Relaxed structures: In0.125Ga0.875As0.25Sb0.75/In0.0625Ga0.9375Sb on Al0.8125Ga0.1875Sb(001)

Each layer is strained to the substrate's lattice, and an alloy is one quasirandom cell.

Bulk In0.125Ga0.875As0.25Sb0.75, strained in its (001) plane (4 As, 14 Ga, 2 In and 12 Sb atoms), relaxed in r2SCAN+rVV10:
32
Lattice="8.7031 0 0 0 8.7031 0 0 0 11.8939" pbc="T T T"
Ga 4.397 4.352 0.728
In 8.677 4.365 0.694
Ga 4.366 8.699 0.885
Ga 8.693 8.683 0.871
As 2.162 8.631 2.181
As 6.547 0.014 2.257
Sb 6.467 4.336 2.343
Sb 2.257 4.43 2.264
Ga 6.596 2.056 3.746
Ga 6.521 6.648 3.663
Ga 2.183 6.667 3.684
In 2.085 2.05 3.766
Sb 4.37 6.6 5.199
Sb 8.685 6.565 5.181
Sb 4.446 2.123 5.271
As 8.584 2.12 5.255
Ga 8.667 4.26 6.594
Ga 8.59 0.071 6.703
Ga 4.367 4.371 6.661
Ga 4.469 8.699 6.787
Sb 2.178 0.017 8.119
Sb 2.155 4.33 8.146
As 6.532 0.009 8.154
Sb 6.533 4.348 8.18
Ga 6.513 2.047 9.598
Ga 2.179 6.562 9.633
Ga 6.528 6.659 9.563
Ga 2.195 2.137 9.664
Sb 8.693 2.037 11.105
Sb 8.679 6.664 11.074
Sb 4.368 2.131 11.182
Sb 4.382 6.569 11.15

A superlattice of the two layers (7 As, 42 Ga, 6 In and 41 Sb atoms), relaxed in r2SCAN:
96
Lattice="8.7031 0 0 0 8.7031 0 0 0 36.1998" pbc="T T T"
In 0.002 4.368 0.661
Ga 4.368 4.341 0.785
Ga 8.689 8.678 0.811
Ga 4.37 0.001 0.865
As 2.153 8.634 2.148
As 6.555 0.017 2.227
Sb 6.49 4.333 2.319
Sb 2.234 4.433 2.295
Ga 6.528 6.649 3.636
Ga 6.606 2.056 3.725
Ga 2.176 6.686 3.676
In 2.076 2.037 3.756
Sb 4.448 2.121 5.245
As 8.581 2.115 5.245
Sb 4.373 6.602 5.175
Sb 8.681 6.571 5.167
Ga 8.665 4.259 6.574
Ga 4.365 4.37 6.641
Ga 8.587 0.07 6.686
Ga 4.469 8.7 6.767
Sb 2.174 0.018 8.098
As 6.534 0.011 8.129
Sb 2.152 4.33 8.127
Sb 6.533 4.351 8.16
Ga 6.531 6.667 9.538
Ga 6.517 2.044 9.572
Ga 2.187 2.135 9.647
Ga 2.173 6.564 9.612
Sb 8.686 2.04 11.095
Sb 4.371 2.12 11.143
Sb 4.384 6.582 11.113
Sb 8.674 6.666 11.062
Ga 4.409 4.353 12.547
In 8.654 4.368 12.583
Ga 4.365 8.701 12.76
Ga 8.693 8.684 12.759
Sb 2.285 4.434 14.073
As 2.169 8.637 14.07
As 6.54 0.017 14.15
Sb 6.424 4.343 14.215
Ga 2.217 6.634 15.525
In 2.117 2.095 15.612
Ga 6.567 2.071 15.632
Ga 6.491 6.647 15.558
Sb 0.008 6.481 16.982
As 8.602 2.238 17.055
Sb 4.347 6.596 17.124
Sb 4.431 2.117 17.204
Ga 8.675 4.277 18.491
In 8.686 0.08 18.572
Ga 4.365 4.369 18.603
Ga 4.365 8.689 18.737
Sb 2.145 4.328 20.073
Sb 6.547 4.354 20.115
Sb 2.22 0.013 20.231
Sb 6.481 8.696 20.266
Ga 2.183 2.208 21.689
Ga 6.519 2.208 21.695
Ga 2.158 6.488 21.651
Ga 6.543 6.49 21.701
Sb 0.001 2.186 23.201
Sb 4.349 2.196 23.211
Sb 0.011 6.514 23.211
Sb 4.34 6.504 23.179
Ga 0.005 0 24.718
Ga 0.005 4.348 24.728
Ga 4.349 4.358 24.712
Ga 4.348 8.695 24.706
Sb 2.19 4.352 26.223
Sb 6.515 4.354 26.217
Sb 2.179 8.7 26.25
Sb 6.526 8.698 26.243
Ga 2.191 2.195 27.749
Ga 6.515 2.195 27.746
Ga 2.189 6.505 27.755
Ga 6.517 6.505 27.752
Sb 0.003 2.265 29.235
Sb 0.001 6.434 29.241
Sb 4.353 2.192 29.288
Sb 4.354 6.508 29.294
Ga 4.354 0.002 30.771
In 0.005 8.702 30.842
Ga 0.003 4.348 30.861
Ga 4.352 4.346 30.852
Sb 6.407 0.006 32.391
Sb 2.186 4.349 32.4
Sb 6.521 4.342 32.392
Sb 2.303 8.698 32.397
Ga 2.224 2.149 33.911
Ga 6.486 2.154 33.92
Ga 2.236 6.545 33.919
Ga 6.474 6.545 33.889
Sb 8.691 6.65 35.315
Sb 0.008 2.047 35.357
Sb 4.35 2.165 35.5
Sb 4.374 6.529 35.505
